Relaxed structures: CuSn with Co on 1 of 10 Cu sites

The cell and atoms relaxed within their starting symmetry. The learned potential PET-MAD chose the sites of any additives.

The crystal (CoCu9Sn10), relaxed in r2SCAN:
{"group": "P-1", "cell": {"a": 6.488, "b": 7.095, "c": 8.714, "alpha": 66.02, "beta": 89.93, "gamma": 89.96}, "sites": [["Co", "1b", 0, 0, 0.5], ["Cu", "1h", 0.5, 0.5, 0.5], ["Cu", "2i", 0.0998, 0.305, 0.8985], ["Cu", "2i", 0.2016, 0.5991, 0.2985], ["Cu", "2i", 0.3075, 0.9052, 0.7003], ["Cu", "2i", 0.4, 0.201, 0.0988], ["Sn", "2i", 0.0454, 0.3034, 0.2105], ["Sn", "2i", 0.1423, 0.2772, 0.5954], ["Sn", "2i", 0.248, 0.9176, 0.0011], ["Sn", "2i", 0.3354, 0.886, 0.4029], ["Sn", "2i", 0.4504, 0.518, 0.7998]]}
